Relaxed point defects in SnPOF7 (Pbca)

Each is one defect in a periodic cell, named by the atoms that it adds and removes. Nearby atoms may have rearranged, and its site needn't be the most stable one. Unless it was free, the lattice is the bulk crystal's, which may come from another functional.

Pb in place of one Sn atom (F56O8P8PbSn7), loosely relaxed in r2SCAN+rVV10:
80
Lattice="-10.0151 0 0 0 0 -10.4497 0 -11.0096 0" pbc="T T T"
F -7.839 -1.508 -10.178
F -7.132 -6.921 -10.137
F -1.945 -6.776 -10.126
F -3.078 -1.277 -10.125
Pb -8.39 -10.592 -9.943
O -9.415 -8.612 -9.856
Sn -6.565 -5.097 -9.931
O -5.618 -3.212 -9.804
F -4.652 -5.778 -9.303
F -0.415 -0.267 -9.291
F -9.597 -6.205 -9.192
F -5.428 -0.796 -9.195
P -9.519 -7.645 -8.757
P -5.512 -2.225 -8.725
F -7.007 -4.937 -8.064
F -8.012 -10.442 -7.968
F -0.716 -7.862 -7.881
F -3.356 -7.722 -7.929
F -1.667 -2.225 -7.927
F -5.708 -7.943 -7.81
F -8.379 -7.686 -7.766
F -9.327 -2.437 -7.817
F -4.301 -2.437 -7.85
F -6.656 -2.231 -7.741
F -3.011 -10.436 -7.612
F -2.007 -4.935 -7.599
P -4.494 -7.717 -6.94
P -0.525 -2.215 -6.943
F -4.593 -6.292 -6.471
F -0.422 -0.79 -6.473
F -9.665 -5.757 -6.367
F -5.368 -0.257 -6.372
O -4.38 -8.703 -5.859
O -0.633 -3.199 -5.86
Sn -3.445 -10.596 -5.744
Sn -1.568 -5.09 -5.731
F -6.965 -6.776 -5.556
F -2.131 -6.919 -5.524
F -2.89 -1.419 -5.546
F -8.063 -1.27 -5.545
F -1.955 -9.749 -4.896
F -7.132 -9.6 -4.895
F -3.059 -4.235 -4.889
F -7.89 -4.094 -4.905
Sn -8.452 -5.924 -4.703
Sn -6.572 -0.42 -4.698
O -9.384 -7.815 -4.583
O -5.642 -2.312 -4.581
F -4.654 -10.759 -4.075
F -0.353 -5.25 -4.068
F -9.607 -10.223 -3.977
F -5.428 -4.723 -3.973
P -9.504 -8.8 -3.503
P -5.527 -3.299 -3.501
F -8.009 -6.086 -2.836
F -7.01 -0.573 -2.827
F -3.334 -8.784 -2.728
F -1.661 -3.309 -2.701
F -5.685 -8.571 -2.612
F -0.699 -8.569 -2.631
F -9.325 -3.077 -2.577
F -4.316 -3.074 -2.628
F -8.363 -8.804 -2.515
F -6.667 -3.295 -2.514
F -3.001 -6.074 -2.389
F -2.041 -0.605 -2.381
P -4.473 -8.799 -1.74
P -0.525 -3.305 -1.709
F -4.567 -10.229 -1.284
F -9.715 -10.78 -1.208
F -0.418 -4.731 -1.24
F -5.357 -5.254 -1.15
O -4.367 -7.819 -0.654
O -0.645 -2.321 -0.629
Sn -3.439 -5.929 -0.521
Sn -1.582 -0.422 -0.517
F -6.85 -9.639 -0.359
F -2.152 -9.6 -0.332
F -8.05 -4.239 -0.329
F -2.881 -4.1 -0.308

Pb in place of one Sn atom (F56O8P8PbSn7, charge +2), loosely relaxed in r2SCAN+rVV10:
80
Lattice="-10.0151 0 0 0 0 -10.4497 0 -11.0096 0" pbc="T T T"
F -7.583 -1.859 -10.353
F -7.071 -6.982 -10.055
F -1.752 -6.841 -9.961
F -3.039 -1.341 -9.969
F -0.069 -0.341 -9.96
Sn -6.408 -5.173 -9.877
O -9.53 -8.296 -9.655
O -5.442 -3.299 -9.678
F -4.501 -5.824 -9.206
F -9.568 -5.864 -9.118
F -5.382 -0.884 -9.061
F -9.223 -9.422 -8.775
P -5.361 -2.319 -8.589
P -9.553 -7.21 -8.501
F -6.948 -5.01 -8.037
F -1.512 -2.124 -7.99
F -5.69 -7.855 -7.763
F -3.32 -7.746 -7.812
F -8.33 -7.383 -7.669
F -4.139 -2.465 -7.725
F -9.188 -2.273 -7.704
F -3.114 -10.433 -7.587
F -0.707 -7.488 -7.626
F -1.911 -4.887 -7.604
F -6.509 -2.377 -7.606
P -4.49 -7.689 -6.861
P -0.454 -2.099 -6.916
F -0.421 -0.66 -6.466
F -4.533 -6.265 -6.39
F -9.582 -5.563 -6.377
F -5.439 -0.268 -6.303
O -4.451 -8.695 -5.79
O -0.623 -3.079 -5.84
Sn -3.507 -10.575 -5.711
Sn -1.555 -4.976 -5.712
F -2.062 -6.816 -5.464
F -6.918 -6.706 -5.547
F -2.918 -1.379 -5.499
F -8.12 -1.246 -5.351
F -2.053 -9.692 -4.858
F -3.084 -4.138 -4.933
F -7.804 -3.99 -4.827
O -9.339 -7.705 -4.705
Sn -8.385 -5.819 -4.696
F -7.137 -9.656 -4.631
Sn -6.551 -0.47 -4.61
O -5.64 -2.294 -4.393
F -9.705 -10.108 -4.286
F -0.306 -5.197 -4.084
F -4.726 -10.782 -3.979
F -5.405 -4.762 -3.991
P -9.636 -8.726 -3.703
P -5.475 -3.382 -3.415
F -0.88 -8.491 -2.914
F -8.006 -6.073 -2.828
F -3.489 -8.816 -2.728
F -1.666 -3.58 -2.728
F -8.611 -8.858 -2.576
F -9.313 -3.239 -2.631
F -4.238 -3.22 -2.576
F -7.179 -0.621 -2.618
F -5.788 -8.37 -2.354
F -6.587 -3.416 -2.393
F -2.538 -0.979 -2.438
F -2.796 -6.199 -2.242
F -9.957 -0.196 -2.024
P -0.512 -3.519 -1.77
P -4.514 -8.747 -1.634
F -4.748 -10.18 -1.202
F -0.304 -4.904 -1.237
F -5.179 -5.35 -1.069
O -0.643 -2.462 -0.75
Pb -8.322 -0.266 -0.792
Sn -1.738 -0.664 -0.733
F -2.024 -9.78 -0.63
O -4.198 -7.876 -0.499
Sn -3.258 -6 -0.386
F -7.328 -9.65 -0.275
F -7.905 -4.36 -0.311
F -2.677 -4.172 -0.233

Pb in place of one Sn atom (F56O8P8PbSn7, charge -2), loosely relaxed in r2SCAN+rVV10:
80
Lattice="-10.0151 0 0 0 0 -10.4497 0 -11.0096 0" pbc="T T T"
F -7.161 -6.938 -10.232
F -1.889 -6.84 -10.185
Sn -6.493 -5.127 -10.051
F -2.844 -1.251 -10.114
O -9.458 -8.505 -9.873
O -5.497 -3.354 -9.847
Pb -8.009 -10.514 -9.603
F -7.261 -1.863 -9.584
F -4.646 -5.881 -9.404
F -5.365 -0.773 -9.261
F -9.61 -6.073 -9.167
F -0.213 -0.324 -9.127
P -5.721 -2.237 -8.866
P -9.609 -7.539 -8.803
F -7.06 -5.038 -8.202
F -4.374 -2.371 -8.064
F -3.404 -7.685 -7.958
F -0.812 -7.73 -7.921
F -5.754 -7.937 -7.833
F -8.491 -7.636 -7.76
F -1.701 -2.213 -7.845
F -9.362 -2.436 -7.727
F -1.968 -4.894 -7.592
F -6.536 -2.424 -7.562
F -2.869 -10.317 -7.429
F -7.725 -10.956 -7.188
P -4.538 -7.665 -6.966
P -0.558 -2.174 -6.862
F -4.672 -6.216 -6.572
F -5.321 -0.14 -6.547
F -0.508 -0.737 -6.428
F -9.693 -5.754 -6.303
O -4.422 -8.602 -5.855
O -0.685 -3.159 -5.778
Sn -1.596 -5.049 -5.713
Sn -3.525 -10.549 -5.626
F -2.2 -6.871 -5.583
F -7.029 -6.765 -5.518
F -8.447 -1.587 -5.372
F -2.926 -1.368 -5.44
Sn -6.953 -0.343 -5.275
F -7.343 -9.458 -5.104
F -3.1 -4.213 -4.883
O -5.851 -2.207 -4.911
F -7.96 -4.165 -4.8
F -2.055 -9.681 -4.742
Sn -8.527 -5.989 -4.617
O -9.526 -7.84 -4.493
F -4.891 -10.724 -4.203
F -9.702 -10.28 -4.005
F -0.424 -5.264 -4.028
F -5.453 -4.494 -4.002
P -5.624 -3.019 -3.72
P -9.607 -8.884 -3.46
F -7.183 -0.442 -3.327
F -4.381 -2.637 -2.944
F -8.109 -6.184 -2.753
F -5.847 -8.596 -2.693
F -3.633 -8.764 -2.644
F -0.782 -8.712 -2.554
F -1.717 -3.315 -2.556
F -9.391 -3.095 -2.606
F -6.684 -2.998 -2.641
F -8.441 -8.91 -2.508
F -2.858 -6.157 -2.502
F -1.682 -0.655 -2.289
P -4.818 -8.988 -1.599
P -0.516 -3.357 -1.641
F -4.371 -10.468 -1.436
F -5.33 -5.368 -1.294
F -0.379 -4.813 -1.271
F -9.435 -10.935 -1.046
F -6.128 -9.422 -0.652
Sn -3.431 -6.147 -0.66
O -4.404 -7.921 -0.601
F -7.958 -4.262 -0.506
O -0.52 -2.445 -0.498
F -2.886 -4.309 -0.399
Sn -1.292 -0.395 -0.403
F -1.929 -9.602 -0.206

Pb in place of one Sn atom (F56O8P8PbSn7, charge -1, atomic moments summing to 0.9 μB), loosely relaxed in r2SCAN+rVV10:
80
Lattice="-10.0151 0 0 0 0 -10.4497 0 -11.0096 0" pbc="T T T"
F -1.913 -6.879 -10.187
F -7.151 -6.826 -10.162
Pb -8.144 -10.556 -10.099
F -2.956 -1.329 -10.132
O -9.335 -8.518 -10.002
Sn -6.484 -5.026 -9.929
F -7.182 -1.608 -9.935
O -5.51 -3.21 -9.829
F -0.225 -0.363 -9.365
F -4.618 -5.768 -9.313
F -9.629 -6.14 -9.23
F -5.27 -0.636 -9.201
P -9.51 -7.603 -8.877
P -5.684 -2.073 -8.869
F -7.806 -10.335 -8.07
F -6.997 -4.905 -8.074
F -0.707 -7.907 -8.019
F -3.373 -7.686 -7.905
F -4.488 -2.315 -7.9
F -1.732 -2.182 -7.912
F -5.727 -7.929 -7.843
F -8.399 -7.627 -7.846
F -9.391 -2.476 -7.843
F -6.745 -2.128 -7.764
F -3.046 -10.381 -7.564
F -2.008 -4.903 -7.625
P -0.57 -2.207 -6.958
P -4.535 -7.694 -6.946
F -4.665 -6.27 -6.479
F -0.412 -0.784 -6.497
F -9.709 -5.76 -6.385
F -5.437 -0.204 -6.323
O -4.443 -8.672 -5.859
O -0.677 -3.179 -5.861
Sn -1.608 -5.074 -5.752
Sn -3.515 -10.564 -5.71
F -2.19 -6.899 -5.568
F -7.047 -6.842 -5.578
F -2.9 -1.371 -5.506
F -8.112 -1.271 -5.433
F -2.023 -9.696 -4.884
F -3.093 -4.214 -4.91
F -7.919 -4.137 -4.928
F -7.228 -9.608 -4.83
Sn -8.512 -5.96 -4.724
O -9.507 -7.822 -4.577
Sn -6.6 -0.408 -4.637
O -5.668 -2.3 -4.545
F -0.399 -5.26 -4.092
F -4.698 -10.764 -4.041
F -9.709 -10.239 -4.009
F -5.443 -4.724 -3.992
P -9.676 -8.82 -3.516
P -5.531 -3.31 -3.491
F -8.06 -6.115 -2.862
F -0.91 -8.631 -2.698
F -1.672 -3.428 -2.652
F -7.002 -0.553 -2.742
F -9.34 -3.184 -2.607
F -4.312 -3.1 -2.63
F -8.575 -8.799 -2.478
F -3.707 -8.759 -2.52
F -5.933 -8.69 -2.516
F -6.667 -3.322 -2.498
F -2.98 -6.107 -2.448
F -1.974 -0.711 -2.383
P -0.51 -3.428 -1.692
F -9.649 -10.955 -1.353
P -4.85 -8.943 -1.443
F -0.36 -4.861 -1.258
F -4.443 -10.42 -1.228
F -5.342 -5.277 -1.184
Sn -3.445 -6.083 -0.578
O -0.59 -2.452 -0.604
O -4.468 -7.845 -0.484
Sn -1.475 -0.482 -0.534
F -6.169 -9.337 -0.383
F -2.819 -4.268 -0.354
F -1.947 -9.647 -0.271
F -8.01 -4.186 -0.306

Pb in place of one Sn atom (F56O8P8PbSn7, charge +1, atomic moments summing to 0.9 μB), loosely relaxed in r2SCAN+rVV10:
80
Lattice="-10.0151 0 0 0 0 -10.4497 0 -11.0096 0" pbc="T T T"
O -9.571 -7.894 -10.265
F -7.35 -6.619 -10.237
F -1.911 -6.703 -10.054
Sn -6.533 -4.898 -9.903
F -2.951 -1.439 -9.899
F -9.791 -9.28 -9.832
O -5.436 -3.152 -9.633
F -0.153 -0.452 -9.622
F -4.679 -5.739 -9.266
F -7.535 -1.462 -9.193
F -9.599 -5.735 -9.102
P -9.569 -7.201 -8.86
F -5.12 -0.832 -8.784
P -5.206 -2.294 -8.456
F -8.378 -7.598 -8.05
F -7.081 -4.904 -8.065
F -0.709 -7.642 -8.027
F -3.37 -7.744 -7.936
F -1.379 -2.229 -7.944
F -5.715 -7.961 -7.817
F -3.924 -2.633 -7.739
F -1.945 -4.907 -7.64
F -2.93 -10.404 -7.515
F -9.081 -2.531 -7.529
F -6.217 -2.447 -7.343
P -4.505 -7.723 -6.942
P -0.367 -2.244 -6.831
F -4.599 -6.289 -6.497
F -9.654 -5.766 -6.432
F -0.29 -0.81 -6.381
F -5.336 -0.226 -6.256
O -4.397 -8.688 -5.841
Sn -1.576 -5.096 -5.756
O -0.654 -3.204 -5.755
Sn -3.409 -10.544 -5.661
F -7.006 -6.838 -5.687
F -2.109 -6.938 -5.624
F -2.846 -1.36 -5.45
F -8.021 -1.293 -5.307
F -7.861 -4.126 -4.987
F -3.105 -4.276 -4.949
F -1.991 -9.648 -4.76
Sn -8.435 -5.95 -4.766
F -7.103 -9.662 -4.693
O -9.37 -7.827 -4.642
Sn -6.473 -0.461 -4.568
O -5.555 -2.332 -4.518
F -9.66 -10.215 -4.083
F -0.35 -5.325 -4.119
F -5.425 -4.809 -4.069
F -4.629 -10.751 -3.958
P -9.566 -8.806 -3.569
P -5.468 -3.411 -3.524
F -7.988 -6.09 -2.899
F -1.682 -3.475 -2.786
F -0.774 -8.536 -2.728
F -9.336 -3.212 -2.739
F -6.637 -3.413 -2.564
F -4.269 -3.266 -2.627
F -6.926 -0.665 -2.636
F -8.469 -8.851 -2.526
F -3.398 -8.901 -2.536
F -5.737 -8.557 -2.428
F -3.02 -6.161 -2.323
F -2.518 -0.843 -2.235
P -0.517 -3.445 -1.837
F 0 -10.95 -1.652
P -4.531 -8.813 -1.553
F -0.349 -4.859 -1.342
F -5.344 -5.194 -1.104
F -4.742 -10.211 -1.029
O -0.59 -2.43 -0.784
O -4.378 -7.804 -0.496
Sn -3.444 -5.922 -0.462
Pb -8.14 -0.551 -0.509
Sn -1.652 -0.549 -0.544
F -2.231 -9.731 -0.285
F -2.811 -4.111 -0.324
F -7.914 -3.848 -0.315
F -7.257 -9.727 -0.186
